Relaxed crystal structures

AgTe2I (P21/c), relaxed in r2SCAN+rVV10:
{"group": "P2_1/c", "cell": {"a": 9.15, "b": 4.78, "c": 13.719, "beta": 116.72}, "sites": [["Ag", "4e", 0.1995, 0.0924, 0.2571], ["Te", "4e", 0.2896, 0.0032, 0.6454], ["Te", "4e", 0.4474, 0.8016, 0.8579], ["I", "4e", 0.1004, 0.1499, 0.9022]]}

AgPo2I (P21/c), relaxed in r2SCAN+rVV10:
{"group": "P2_1/c", "cell": {"a": 9.326, "b": 4.865, "c": 13.749, "beta": 115.97}, "sites": [["Ag", "4e", 0.1985, 0.0947, 0.256], ["Po", "4e", 0.2809, -0.0089, 0.6399], ["Po", "4e", 0.4458, 0.7999, 0.8667], ["I", "4e", 0.094, 0.1547, 0.8995]]}

AuTe2I (P21/c), relaxed in r2SCAN+rVV10:
{"group": "P2_1/c", "cell": {"a": 9.293, "b": 4.909, "c": 13.093, "beta": 117.38}, "sites": [["Au", "4e", 0.244, 0.1386, 0.2902], ["Te", "4e", 0.2814, 0.0108, 0.6441], ["Te", "4e", 0.4542, 0.767, 0.865], ["I", "4e", 0.08, 0.1523, 0.8986]]}

AgPo2Br (P21/c), relaxed in r2SCAN+rVV10:
{"group": "P2_1/c", "cell": {"a": 8.996, "b": 4.872, "c": 13.231, "beta": 116.79}, "sites": [["Ag", "4e", 0.1877, 0.1132, 0.2499], ["Po", "4e", 0.2712, -0.0273, 0.6316], ["Po", "4e", 0.4423, 0.784, 0.8682], ["Br", "4e", 0.097, 0.1469, 0.8982]]}
